Relaxed structures from a DFT study of an O vacancy near the interface of amorphous Al2O3 on amorphous SiO2

They can include metastable forms and reference structures, such as a clean host or a free molecule. Learned potentials proposed many of the starting structures, and made any amorphous part.

A periodic cell (Al52O147Si35, charge +1, net moment 1 μB), relaxed in r2SCAN:
234
Lattice="11 0 0 0 11 0 0 0 24.3453" pbc="T T T"
O 0.887 1.999 0.22
Si 7.02 7.198 0.237
O 3.946 9.201 0.276
Si 8.902 5.131 0.368
O 3.278 6.218 0.377
Al 6.038 4.568 0.553
O 2.007 10.624 0.641
Al 6.365 0.459 0.755
Al 10.518 2.892 0.828
Al 0.351 0.405 0.889
Al 9.831 7.78 1.069
O 8.018 8.219 1.088
O 7.737 4.253 1.161
O 9.652 1.449 1.311
O 6.098 6.294 1.268
O 1.85 8.154 1.546
Al 3.566 10.572 1.455
O 4.81 0.852 1.619
O 9.54 6.061 1.57
O 2.817 3.184 1.685
Al 2.459 6.521 1.846
O 5.532 3.77 2.013
O 7.458 10.818 2.111
Al 4.344 2.533 2.216
O 10.931 3.53 2.413
O 10.502 8.511 2.476
Al 8.506 1.22 2.602
O 1.253 5.506 2.581
Al 7.416 9.074 2.636
O 0.442 10.907 2.634
Al 1.218 9.292 2.786
Al 10.413 5.205 2.874
Al 5.403 6.753 2.891
O 5.849 8.421 2.879
Al 1.634 3.667 2.969
Al 7.19 4.133 2.965
O 3.059 10.106 3.077
O 3.648 6.542 3.235
O 7.176 2.272 3.354
O 8.814 4.458 3.624
O 1.668 2.005 3.844
O 6.294 5.527 3.895
Al 0.288 0.953 4.036
O 4.421 2.307 3.999
O 8.403 8.501 3.981
O 9.493 1.24 4.064
Al 10.217 8.02 4.225
O 10.284 6.281 4.258
O 0.986 8.613 4.426
Al 5.952 1.667 4.479
O 2.52 4.184 4.453
Al 3.871 10.397 4.607
O 5.602 10.931 4.705
Al 3.004 5.814 4.784
Al 2.939 2.48 5.07
Al 9.152 5.205 5.243
Al 9.377 2.244 5.527
O 3.572 8.89 5.531
O 0.222 10.931 5.549
O 2.969 0.588 5.609
O 10.932 2.981 5.568
Al 6.185 5.929 5.705
Al 7.89 8.187 5.689
O 4.376 5.709 5.827
O 7.982 6.372 5.872
Al 1.879 8.397 5.899
O 8.389 3.625 5.992
O 1.989 6.663 6.118
O 6.092 7.739 6.096
O 9.834 8.31 6.114
O 7.989 9.974 6.109
O 6.536 1.732 6.204
Al 6.565 10.936 6.275
Al 9.713 10.338 6.486
Al 1.609 0.164 6.635
O 10.282 5.412 6.65
O 3.46 3.011 6.714
Al 4.71 8.546 6.833
O 9.294 1.131 6.871
Al 10.962 3.863 7.049
O 6.08 4.558 6.954
Al 7.137 3.194 7.108
Al 4.315 4.561 7.287
O 1.707 9.507 7.334
O 5.578 10.013 7.278
Al 9.813 6.849 7.587
O 1.504 4.246 7.72
O 1.249 1.445 7.761
Al 1.83 5.96 7.818
O 10.164 10.394 8.216
Al 2.479 2.822 8.304
O 3.523 5.855 8.346
Al 10.484 1.253 8.391
O 10.086 3.055 8.385
O 0.427 6.911 8.452
O 8.763 8.06 8.498
O 3.994 8.715 8.479
O 8.664 5.621 8.698
O 7.313 3.208 8.896
O 4.24 3.581 8.967
Al 2.436 9.367 9.01
Al 5.695 9.555 9.017
Al 8.932 9.649 9.239
O 7.321 10.371 9.274
Al 8.951 3.992 9.359
Al 7.737 6.948 9.402
O 6.223 7.888 9.622
O 5.051 0.075 9.719
Al 5.802 3.608 9.841
O 1.904 2.708 9.982
O 2.427 10.842 9.969
O 10.821 0.982 10.207
Al 3.691 5.316 10.157
O 1.749 5.43 10.207
Al 0.673 6.848 10.241
O 1.899 8.177 10.275
O 5.614 5.26 10.372
Al 6.661 0.609 10.521
Al 1.571 1.207 10.854
O 8.285 1.204 10.9
O 9.778 4.131 10.885
O 9.471 9.828 10.86
O 5.899 2.372 11.104
O 7.778 6.701 11.133
O 4.01 6.843 11.124
Al 4.02 10.811 11.129
Si 9.626 0.374 11.23
Al 5.864 6.937 11.238
O 10.302 7.223 11.166
Al 1.499 3.933 11.318
Si 2.924 7.952 11.609
O 3.319 4.132 11.692
O 3.687 9.29 11.86
O 5.803 10.893 11.946
O 3.062 0.943 12.097
O 0.918 2.326 12.227
O 7.585 3.953 12.183
Si 9.05 7.044 12.152
Si 9.167 4.257 12.388
Si 6.429 2.946 12.598
O 0.887 4.917 12.647
O 10.15 0.581 12.74
O 1.967 7.345 12.734
O 6.024 7.744 12.792
O 9.252 5.718 13.047
O 8.584 8.218 13.149
Si 10.756 1.966 13.347
O 5.318 3.869 13.323
Si 3.709 4.025 13.293
O 9.696 3.153 13.407
Si 6.095 0.229 13.51
O 6.859 1.676 13.502
Si 1.631 5.974 13.583
Si 3.233 1.096 13.736
Si 7.09 8.395 13.811
O 3.121 2.687 14.012
O 3.077 5.317 14.041
O 6.912 10.005 14.113
O 4.655 0.486 14.191
O 2.134 0.223 14.513
O 0.69 6.449 14.779
O 0.121 1.708 14.887
O 7.033 7.733 15.28
Si 1.051 0.635 15.656
Si 0.008 6.531 16.229
O 0.267 10.36 16.21
O 9.831 5.426 16.418
O 10.352 7.991 16.498
O 1.79 1.348 16.874
Si 6.89 7.853 16.883
O 1.191 6.293 17.293
O 5.424 7.333 17.311
Si 10.709 9.331 17.329
O 7.135 9.423 17.345
O 8.158 1.183 17.646
O 7.823 6.715 17.552
O 1.789 3.779 17.71
Si 8.853 5.493 17.72
O 8.178 4.002 17.915
O 3.258 8.411 18.018
O 9.478 9.989 18.127
Si 7.989 10.59 18.138
Si 1.885 2.253 18.187
Si 1.927 5.277 18.291
O 3.467 5.769 18.371
Si 4.266 7.192 18.394
O 0.738 8.957 18.505
Si 8.015 2.531 18.608
O 3.328 2.007 18.881
O 9.778 6.001 18.951
Si 2.22 9.025 19.087
O 0.773 1.774 19.3
O 6.554 2.296 19.307
O 2.554 10.558 19.384
O 7.315 10.781 19.619
O 1.165 5.247 19.73
O 9.092 2.497 19.844
O 4.8 7.374 19.937
Si 3.341 0.821 19.982
O 4.841 0.386 20.234
Si 6.339 0.952 20.209
Si 10.71 5.756 20.243
O 2.398 8.136 20.431
Si 0.836 1.431 20.906
O 9.808 4.76 21.127
Si 9.574 3.197 21.235
O 10.998 6.964 21.235
Si 3.766 7.663 21.165
O 2.437 1.332 21.26
O 0.138 0.087 21.471
O 0.014 2.59 21.671
O 6.55 1.31 21.756
O 4.316 8.949 22.049
O 3.564 6.375 22.11
O 9.814 9.016 22.081
O 8.44 2.987 22.375
Si 10.943 7.915 22.507
Si 10.086 10.516 22.579
O 8.767 0.419 22.672
Si 7.706 1.618 22.812
O 1.418 8.49 22.875
O 2.498 4.16 23.287
Si 3.583 5.347 23.376
Si 5.101 9.148 23.43
O 5.074 4.685 23.525
O 6.059 7.853 23.528
O 7.937 6.093 23.82
O 6.007 10.386 23.823
O 10.429 7.283 23.904
O 10.594 10.331 24.114
Al 2.491 2.723 24.242
O 10.011 4.174 24.157
O 7.096 1.801 24.31
Al 2.145 8.956 24.319

A periodic cell (Al52O147Si35), relaxed in r2SCAN:
234
Lattice="11 0 0 0 11 0 0 0 24.3453" pbc="T T T"
Al 2.131 8.856 0.019
Al 2.514 2.453 0.092
O 3.818 9.473 0.134
O 0.806 1.916 0.266
Si 6.977 7.192 0.282
Si 8.911 5.154 0.363
O 3.252 6.05 0.366
Al 6.083 4.544 0.581
Al 6.388 0.444 0.761
Al 10.505 2.916 0.842
O 1.636 10.359 0.822
Al 0.105 0.368 0.941
Al 9.816 7.819 0.996
O 8.001 8.222 1.079
Al 3.35 0.052 1.185
O 7.781 4.249 1.185
O 9.563 1.517 1.331
O 6.115 6.256 1.328
O 9.562 6.094 1.549
O 1.964 8.043 1.58
O 4.98 0.884 1.75
O 2.831 3.284 1.766
Al 2.511 6.426 1.864
O 5.559 3.776 2.042
O 7.51 10.813 2.114
Al 4.355 2.532 2.225
O 10.933 3.569 2.412
O 10.557 8.554 2.351
Al 7.441 9.088 2.63
Al 1.308 9.443 2.598
Al 8.488 1.23 2.658
O 1.269 5.519 2.677
O 0.273 10.973 2.706
Al 10.428 5.254 2.873
Al 5.446 6.731 2.94
O 5.911 8.386 2.943
O 3.035 10.333 2.922
Al 1.627 3.686 3.026
Al 7.215 4.144 2.987
O 3.705 6.482 3.242
O 7.195 2.311 3.391
O 8.84 4.5 3.642
O 1.65 2.036 3.888
O 4.416 2.366 4.031
O 6.335 5.518 3.955
O 8.479 8.566 3.957
Al 0.253 1.011 4.088
O 9.451 1.279 4.13
Al 10.292 8.109 4.112
O 10.271 6.367 4.235
O 1.024 8.726 4.313
Al 5.942 1.701 4.462
O 2.49 4.2 4.538
Al 3.859 10.484 4.46
O 5.61 10.969 4.685
Al 3.018 5.825 4.78
Al 2.946 2.501 5.096
Al 9.166 5.272 5.234
O 3.59 8.97 5.425
O 2.989 0.621 5.595
Al 9.346 2.281 5.573
O 10.918 2.984 5.596
Al 7.933 8.233 5.649
O 0.221 10.978 5.589
Al 6.2 5.971 5.739
O 4.383 5.742 5.846
Al 1.897 8.474 5.788
O 8.01 6.431 5.911
O 8.394 3.689 6.028
O 2.002 6.74 6.064
O 6.107 7.789 6.06
O 9.875 8.363 6.114
O 8.003 10.009 6.097
O 6.545 1.773 6.195
Al 6.575 10.974 6.238
Al 9.73 10.358 6.491
Al 1.637 0.197 6.626
O 10.319 5.459 6.625
Al 4.715 8.632 6.744
O 3.48 3.029 6.752
O 9.279 1.159 6.916
Al 10.961 3.9 7.05
O 6.084 4.611 7.004
Al 7.127 3.231 7.114
Al 4.314 4.598 7.3
O 1.739 9.526 7.29
O 5.6 10.062 7.264
Al 9.838 6.917 7.532
O 1.507 4.289 7.714
Al 1.832 6.013 7.735
O 1.267 1.465 7.772
O 10.181 10.412 8.225
Al 2.47 2.856 8.307
O 3.495 5.884 8.346
Al 10.492 1.275 8.386
O 10.11 3.086 8.398
O 0.445 6.935 8.434
O 4.013 8.733 8.418
O 8.785 8.077 8.498
O 8.678 5.631 8.688
O 7.314 3.217 8.906
O 4.229 3.633 9.008
Al 2.45 9.368 8.967
Al 5.703 9.552 8.984
Al 8.945 9.664 9.235
O 7.327 10.366 9.282
Al 8.956 4.011 9.354
Al 7.758 6.957 9.385
O 6.234 7.888 9.609
O 5.054 0.063 9.717
Al 5.809 3.621 9.854
O 1.905 2.716 9.99
O 2.43 10.832 9.96
Al 3.684 5.313 10.145
O 10.819 0.995 10.212
Al 0.686 6.849 10.217
O 1.918 8.179 10.249
O 1.747 5.428 10.251
O 5.63 5.266 10.391
Al 6.661 0.597 10.518
Al 1.572 1.205 10.843
O 8.279 1.201 10.91
O 9.757 4.126 10.896
O 9.481 9.832 10.86
O 5.902 2.376 11.113
O 7.799 6.715 11.12
O 4.02 6.846 11.106
Al 4.015 10.799 11.119
Si 9.626 0.378 11.229
Al 5.876 6.938 11.22
O 10.33 7.223 11.171
Al 1.507 3.931 11.335
Si 2.93 7.947 11.589
O 3.325 4.124 11.711
O 3.684 9.286 11.867
O 5.799 10.888 11.946
O 3.061 0.933 12.094
Si 9.067 7.046 12.143
O 0.922 2.312 12.235
O 7.58 3.955 12.229
Si 9.164 4.255 12.402
Si 6.426 2.936 12.612
O 10.142 0.578 12.743
O 0.892 4.888 12.684
O 1.979 7.327 12.714
O 6.034 7.733 12.785
O 9.261 5.721 13.047
O 8.592 8.213 13.152
Si 3.706 4.012 13.308
Si 10.757 1.957 13.352
O 9.706 3.153 13.42
O 5.312 3.844 13.354
Si 6.09 0.217 13.508
O 6.857 1.661 13.511
Si 1.643 5.97 13.581
Si 3.226 1.082 13.734
Si 7.095 8.384 13.807
O 3.11 2.671 14.022
O 3.083 5.31 14.057
O 6.907 9.993 14.113
O 4.649 0.474 14.191
O 2.13 0.202 14.513
O 0.707 6.478 14.77
O 0.11 1.673 14.893
O 7.024 7.723 15.279
Si 1.041 0.596 15.658
Si 0.022 6.504 16.218
O 0.272 10.312 16.219
O 9.846 5.392 16.373
O 10.357 7.952 16.523
O 1.768 1.3 16.886
Si 6.905 7.822 16.886
O 1.204 6.233 17.272
O 5.448 7.295 17.338
Si 10.731 9.287 17.355
O 7.168 9.385 17.362
O 7.845 6.673 17.524
O 8.203 1.14 17.639
O 1.772 3.718 17.733
Si 8.87 5.446 17.679
O 8.189 3.958 17.855
O 3.291 8.353 18.067
Si 1.868 2.191 18.209
O 9.507 9.947 18.164
Si 8.019 10.558 18.156
Si 1.933 5.225 18.284
O 3.481 5.698 18.331
Si 4.287 7.116 18.417
O 0.769 8.888 18.515
Si 8.027 2.501 18.579
O 3.317 1.929 18.877
O 9.801 5.936 18.909
Si 2.239 8.941 19.138
O 6.546 2.264 19.231
O 0.769 1.707 19.327
O 2.544 10.475 19.455
O 7.329 10.777 19.625
O 1.182 5.231 19.727
O 9.084 2.508 19.828
Si 3.336 0.759 19.999
O 4.807 7.223 19.966
O 4.848 0.328 20.196
Si 6.326 0.949 20.179
Si 10.719 5.741 20.221
O 2.417 8.018 20.457
Si 0.844 1.408 20.95
O 9.82 4.76 21.119
Si 9.57 3.196 21.228
O 10.981 6.986 21.168
Si 3.779 7.519 21.205
O 2.452 1.303 21.272
O 0.16 0.083 21.563
O 6.475 1.401 21.707
O 0.012 2.592 21.658
O 4.351 8.833 22.023
O 9.791 9.019 22.007
O 3.534 6.214 22.127
O 8.426 3.004 22.354
O 8.686 0.434 22.465
Si 10.909 7.918 22.462
Si 9.992 10.514 22.557
Si 7.657 1.638 22.76
O 1.369 8.475 22.898
O 2.677 3.839 23.357
Si 3.614 5.154 23.399
Si 5.054 9.195 23.429
O 5.163 4.638 23.525
O 5.919 7.846 23.676
O 7.886 6.092 23.84
O 10.344 7.255 23.822
O 6.052 10.379 23.789
O 10.015 4.192 24.143
O 10.296 10.338 24.136
O 7.094 1.786 24.267

A periodic cell (Al52O147Si35), relaxed in r2SCAN:
234
Lattice="11 0 0 0 11 0 0 0 24.3453" pbc="T T T"
Si 9.442 5.57 0.027
Al 5.324 1.295 0.142
O 0.567 2.159 0.162
Si 7.157 7.418 0.209
O 3.854 9.131 0.174
Al 6.55 4.599 0.382
O 3.284 6.169 0.406
O 8.415 4.235 0.49
O 2.064 10.768 0.623
Al 10.014 3.05 0.765
Al 0.349 0.552 0.916
Al 9.893 7.978 1.115
O 8.13 8.431 1.108
O 6.379 6.348 1.19
O 9.468 1.448 1.272
O 2.534 3.567 1.517
O 9.577 6.248 1.544
O 1.73 8.214 1.48
Al 3.602 10.404 1.502
O 5.105 0.25 1.703
Al 4.225 2.963 1.76
Al 2.41 6.576 1.841
O 5.775 4.016 1.882
O 10.765 3.628 2.34
O 0.445 0.007 2.627
O 1.149 5.626 2.618
O 10.474 8.641 2.568
Al 8.471 1.219 2.674
Al 7.396 9.094 2.736
Al 5.439 6.693 2.785
O 5.847 8.359 2.827
Al 1.167 9.351 2.834
O 7.424 10.836 2.763
Al 10.255 5.275 2.856
Al 1.492 3.782 2.978
O 2.961 10.006 3.09
Al 5.819 0.958 3.217
O 7.1 2.26 3.241
O 3.651 6.585 3.168
Al 6.972 4.064 3.259
O 4.37 2.19 3.472
O 8.635 4.567 3.576
O 1.601 2.136 3.799
Al 0.264 1.052 4.04
O 6.17 5.535 3.991
O 8.365 8.398 4.024
O 9.509 1.378 4.068
O 2.645 4.231 4.309
O 10.21 6.292 4.28
Al 10.169 8.036 4.281
O 0.943 8.629 4.459
Al 3.769 10.381 4.609
O 5.453 10.919 4.635
Al 3.023 5.864 4.737
Al 3.096 2.494 4.844
Al 9.077 5.246 5.262
O 2.906 0.64 5.512
Al 9.305 2.327 5.533
O 10.839 3.131 5.519
O 3.509 8.895 5.549
O 0.191 10.977 5.514
Al 7.842 8.256 5.729
Al 6.14 6.003 5.774
O 4.329 5.794 5.86
O 7.945 6.428 5.945
Al 1.826 8.411 5.923
O 8.287 3.693 5.967
O 1.942 6.672 6.081
O 6.061 7.796 6.121
O 9.8 8.367 6.148
O 7.929 10.07 6.053
Al 6.457 0.083 6.165
O 6.525 1.727 6.548
Al 9.651 10.426 6.467
Al 1.578 0.224 6.584
O 3.442 3.057 6.595
O 10.238 5.468 6.663
Al 4.681 8.61 6.823
O 9.355 1.209 6.862
Al 10.934 3.927 7.036
O 6.046 4.651 7.021
Al 7.057 3.224 7.135
O 5.563 10.064 7.23
Al 4.279 4.583 7.252
O 1.675 9.569 7.324
Al 9.774 6.908 7.577
O 1.239 1.484 7.737
O 1.49 4.279 7.691
Al 1.804 5.992 7.769
Al 2.474 2.848 8.233
O 10.129 10.448 8.203
O 3.475 5.878 8.35
Al 10.471 1.309 8.367
O 10.083 3.119 8.389
O 0.418 6.963 8.427
O 8.735 8.117 8.503
O 3.969 8.769 8.473
O 8.682 5.692 8.729
O 7.314 3.317 8.939
O 4.209 3.587 8.923
Al 2.406 9.412 8.986
Al 5.686 9.615 8.966
Al 8.918 9.701 9.234
O 7.303 10.388 9.306
Al 8.941 4.051 9.358
Al 7.713 7 9.396
O 6.19 7.922 9.614
O 5.03 0.113 9.705
Al 5.77 3.642 9.813
O 1.883 2.753 9.941
O 2.405 10.876 9.96
Al 3.649 5.354 10.139
O 10.802 1.032 10.197
O 1.708 5.471 10.227
Al 0.644 6.892 10.209
O 1.865 8.226 10.27
O 5.557 5.28 10.385
Al 6.643 0.638 10.5
Al 1.557 1.254 10.811
O 8.263 1.23 10.918
O 9.768 4.154 10.9
O 9.481 9.867 10.854
O 5.886 2.401 11.089
O 7.746 6.728 11.129
O 3.972 6.886 11.107
Al 3.998 10.834 11.1
Si 9.616 0.414 11.222
Al 5.825 6.965 11.214
O 10.283 7.25 11.16
Al 1.468 3.965 11.294
Si 2.891 7.995 11.595
O 3.293 4.145 11.676
O 3.647 9.333 11.872
O 5.786 10.906 11.932
O 3.063 0.988 12.066
Si 9.025 7.067 12.135
O 0.912 2.354 12.212
O 7.579 3.969 12.227
Si 9.159 4.282 12.399
Si 6.419 2.948 12.582
O 10.139 0.62 12.739
O 0.889 4.926 12.669
O 1.957 7.373 12.736
O 5.99 7.741 12.796
O 9.24 5.751 13.047
O 8.556 8.243 13.136
Si 10.76 1.998 13.34
O 5.296 3.85 13.319
Si 3.693 4.023 13.267
O 9.711 3.194 13.43
Si 6.069 0.233 13.493
O 6.842 1.675 13.495
Si 1.657 5.99 13.568
Si 3.214 1.108 13.701
Si 7.062 8.396 13.801
O 3.088 2.695 14.007
O 3.102 5.331 14.023
O 6.858 10 14.126
O 4.631 0.502 14.181
O 2.109 0.202 14.45
O 0.772 6.462 14.812
O 0.14 1.725 14.884
O 7.047 7.713 15.272
Si 1.053 0.611 15.613
O 0.218 10.368 16.192
Si 0.108 6.469 16.259
O 9.901 5.393 16.397
O 10.504 7.933 16.601
O 1.869 1.253 16.834
Si 6.924 7.766 16.875
O 1.247 6.104 17.332
O 5.481 7.156 17.295
O 7.164 9.331 17.379
Si 10.784 9.327 17.356
O 7.9 6.649 17.533
O 8.314 1.086 17.661
Si 8.918 5.415 17.687
O 8.287 3.906 17.84
O 1.643 3.578 17.904
O 3.204 8.059 17.904
Si 1.863 2.024 18.233
O 9.512 9.857 18.186
Si 8.041 10.501 18.153
Si 4.296 6.941 18.343
Si 1.946 5.097 18.361
O 3.525 5.491 18.37
O 0.875 9.111 18.519
Si 8.129 2.464 18.572
O 3.29 1.881 18.982
O 9.8 5.834 18.983
Si 2.375 8.885 19.004
O 0.777 1.297 19.244
O 6.62 2.256 19.153
O 3.096 10.302 19.179
O 7.326 10.745 19.605
O 1.219 5.227 19.816
O 9.145 2.486 19.883
O 4.82 7.224 19.868
Si 3.455 0.627 19.997
Si 6.457 1.005 20.185
Si 10.732 5.666 20.278
O 2.449 8.05 20.396
O 4.96 0.546 20.465
Si 0.848 1.172 20.887
Si 3.842 7.595 21.123
O 2.395 0.815 21.233
O 9.887 4.673 21.247
O 10.921 6.954 21.199
Si 9.804 3.074 21.256
O 0.354 2.616 21.409
O 10.862 0.139 21.65
O 6.947 1.568 21.586
O 4.391 8.901 21.921
O 3.696 6.373 22.137
O 9.729 8.926 22.245
Si 10.919 7.855 22.496
O 9.032 2.634 22.624
Si 9.948 10.42 22.794
Si 7.821 1.562 22.911
O 1.344 8.485 22.871
O 8.523 0.113 23.028
O 2.642 4.202 23.158
Si 5.002 9.367 23.334
Si 3.756 5.354 23.413
O 5.335 10.916 23.386
O 5.277 4.786 23.565
O 8.093 6.381 23.693
O 6.222 8.341 23.664
O 10.434 7.111 23.911
O 6.922 2.018 24.163
O 10.745 4.521 24.165
Al 1.537 3.62 24.316
Al 2.044 9.097 24.293
O 10.638 10.227 24.272

A periodic cell (Al52O147Si35, charge +1, net moment 1 μB), relaxed in r2SCAN:
234
Lattice="11 0 0 0 11 0 0 0 24.3453" pbc="T T T"
O 0.774 2.034 0.096
Si 6.995 7.514 0.295
O 3.926 9.188 0.292
Si 8.786 5.314 0.419
O 3.102 6.126 0.357
Al 5.895 4.856 0.612
O 2.076 10.771 0.595
Al 10.393 2.942 0.742
Al 0.331 0.447 0.88
O 9.593 1.444 1.22
O 7.571 4.473 1.164
O 5.942 6.591 1.193
Al 9.811 7.865 1.175
O 8.03 8.399 1.238
Al 3.585 10.554 1.503
O 4.764 0.984 1.578
O 2.694 3.132 1.61
O 1.816 8.23 1.553
O 9.47 6.154 1.652
Al 2.387 6.561 1.86
O 5.359 3.984 2.018
Al 4.224 2.738 2.313
O 10.895 3.544 2.327
Al 8.507 1.292 2.58
O 1.223 5.507 2.639
O 10.497 8.574 2.574
O 0.467 10.96 2.61
O 7.35 10.932 2.686
Al 7.386 9.16 2.835
Al 10.351 5.204 2.897
Al 5.36 6.876 2.936
Al 1.187 9.315 2.859
Al 1.574 3.662 2.99
Al 7.131 4.193 2.99
O 5.795 8.534 2.959
O 7.136 2.359 3.109
O 3.057 10.114 3.104
O 3.607 6.611 3.213
Al 5.98 1.019 3.436
O 8.777 4.472 3.629
O 1.665 2.038 3.88
O 4.502 2.051 3.881
O 6.291 5.632 3.867
Al 0.279 0.988 4.047
O 9.517 1.357 4.02
O 8.395 8.44 4.059
O 2.776 4.122 4.262
O 10.284 6.27 4.287
Al 10.205 8.009 4.309
O 0.998 8.598 4.47
Al 3.849 10.35 4.669
O 5.566 10.823 4.681
Al 3.033 5.786 4.755
Al 3.095 2.398 5.032
Al 9.153 5.204 5.287
Al 9.342 2.309 5.515
O 10.88 3.123 5.496
O 0.224 10.927 5.511
O 2.966 0.566 5.621
O 3.562 8.84 5.562
Al 6.207 5.947 5.73
O 4.396 5.712 5.801
Al 7.887 8.214 5.775
O 7.995 6.389 5.907
Al 1.879 8.348 5.94
O 8.365 3.672 6.02
O 1.987 6.602 6.095
O 6.098 7.736 6.134
O 7.976 10.022 6.11
Al 6.524 0.029 6.249
O 9.845 8.33 6.158
O 6.593 1.7 6.479
Al 9.695 10.386 6.49
Al 1.59 0.154 6.631
O 3.469 3.034 6.672
O 10.294 5.448 6.684
O 9.411 1.177 6.835
Al 4.721 8.546 6.862
Al 10.961 3.889 7.045
O 6.095 4.614 6.999
Al 7.104 3.191 7.135
Al 4.335 4.572 7.274
O 1.695 9.499 7.339
O 5.593 10.01 7.259
Al 9.821 6.873 7.619
O 1.259 1.458 7.738
O 1.516 4.243 7.702
Al 1.834 5.95 7.829
O 10.161 10.426 8.219
Al 2.5 2.827 8.274
O 3.534 5.873 8.33
Al 10.498 1.285 8.382
O 10.104 3.086 8.39
O 0.453 6.946 8.453
O 8.759 8.095 8.502
O 3.993 8.735 8.495
O 8.705 5.671 8.727
O 7.337 3.283 8.937
O 4.248 3.596 8.953
Al 2.432 9.375 9.013
Al 5.713 9.59 9
Al 8.943 9.679 9.251
O 7.332 10.379 9.304
Al 8.963 4.026 9.36
Al 7.739 6.979 9.408
O 6.22 7.907 9.621
O 5.062 0.104 9.707
Al 5.813 3.63 9.839
O 1.915 2.726 9.955
O 2.431 10.856 9.956
Al 3.703 5.337 10.143
O 10.833 1.009 10.204
O 1.756 5.449 10.182
Al 0.678 6.869 10.243
O 1.894 8.201 10.296
O 5.608 5.278 10.384
Al 6.674 0.631 10.513
Al 1.585 1.229 10.829
O 8.297 1.222 10.914
O 9.787 4.152 10.893
O 9.5 9.852 10.869
O 5.911 2.387 11.104
O 7.777 6.727 11.14
O 4.005 6.867 11.118
Al 4.032 10.824 11.105
Si 9.644 0.401 11.233
Al 5.859 6.956 11.233
O 10.307 7.244 11.172
Al 1.509 3.95 11.291
Si 2.93 7.978 11.617
O 3.326 4.143 11.679
O 3.687 9.32 11.868
O 5.818 10.897 11.937
O 3.091 0.981 12.055
O 0.939 2.354 12.207
O 7.596 3.964 12.213
Si 9.051 7.064 12.154
Si 9.176 4.279 12.393
Si 6.442 2.945 12.598
O 0.907 4.945 12.622
O 10.173 0.615 12.744
O 1.992 7.369 12.759
O 6.013 7.743 12.802
O 9.262 5.74 13.052
O 8.576 8.229 13.163
Si 10.785 2.003 13.334
O 5.321 3.856 13.327
Si 3.716 4.018 13.277
O 9.725 3.188 13.417
Si 6.095 0.227 13.501
O 6.865 1.672 13.506
Si 1.661 5.979 13.571
Si 3.238 1.098 13.693
Si 7.078 8.392 13.818
O 3.116 2.683 14
O 3.098 5.311 14.035
O 6.89 9.999 14.133
O 4.65 0.488 14.177
O 2.116 0.191 14.408
O 0.734 6.42 14.794
O 0.179 1.759 14.875
O 7.02 7.712 15.288
Si 1.075 0.618 15.578
O 0.21 10.393 16.133
Si 0.057 6.491 16.236
O 9.848 5.428 16.432
O 10.45 7.967 16.51
O 1.917 1.248 16.787
Si 6.877 7.803 16.889
O 1.198 6.16 17.32
O 5.442 7.187 17.324
Si 10.724 9.357 17.276
O 7.08 9.383 17.356
O 8.201 1.146 17.59
O 7.866 6.722 17.577
Si 8.894 5.499 17.744
O 1.627 3.608 17.81
O 8.253 3.989 17.914
O 3.158 8.096 17.888
O 9.452 9.924 18.075
Si 7.98 10.557 18.09
Si 1.87 2.064 18.157
Si 1.892 5.119 18.319
O 3.471 5.516 18.338
Si 4.232 6.965 18.336
Si 8.068 2.501 18.543
O 0.79 9.123 18.455
O 3.286 1.929 18.936
O 9.797 5.992 19.008
Si 2.283 8.919 18.952
O 2.979 10.345 19.147
O 0.776 1.342 19.163
O 6.568 2.301 19.165
O 7.316 10.79 19.574
O 9.111 2.405 19.82
O 1.169 5.201 19.776
Si 3.408 0.662 19.936
O 4.691 7.221 19.895
Si 6.403 1.014 20.145
Si 10.708 5.679 20.304
O 4.913 0.498 20.387
O 2.314 8.094 20.353
Si 0.819 1.218 20.797
O 9.77 4.643 21.125
Si 3.649 7.557 21.1
O 2.373 0.899 21.195
Si 9.756 3.057 21.167
O 0.317 2.645 21.344
O 0.012 6.799 21.398
O 10.833 0.167 21.522
O 6.789 1.53 21.61
O 4.239 8.78 22.007
O 3.403 6.288 22.052
O 9.831 8.904 22.116
O 8.982 2.556 22.501
Si 10.975 7.846 22.592
Si 9.959 10.402 22.659
Si 7.815 1.498 22.825
O 8.493 0.038 22.907
O 1.444 8.484 22.88
O 2.507 4.052 23.172
Si 3.49 5.323 23.343
Si 4.934 9.34 23.319
O 5.212 10.898 23.293
O 5.018 4.76 23.519
O 6.259 8.466 23.62
O 7.889 6.373 23.886
O 10.485 7.326 24.044
O 6.941 1.913 24.138
O 10.646 10.286 24.136
Al 5.321 1.341 24.168
Al 2.348 2.762 24.244
O 9.842 4.303 24.192
Al 2.089 9.051 24.334
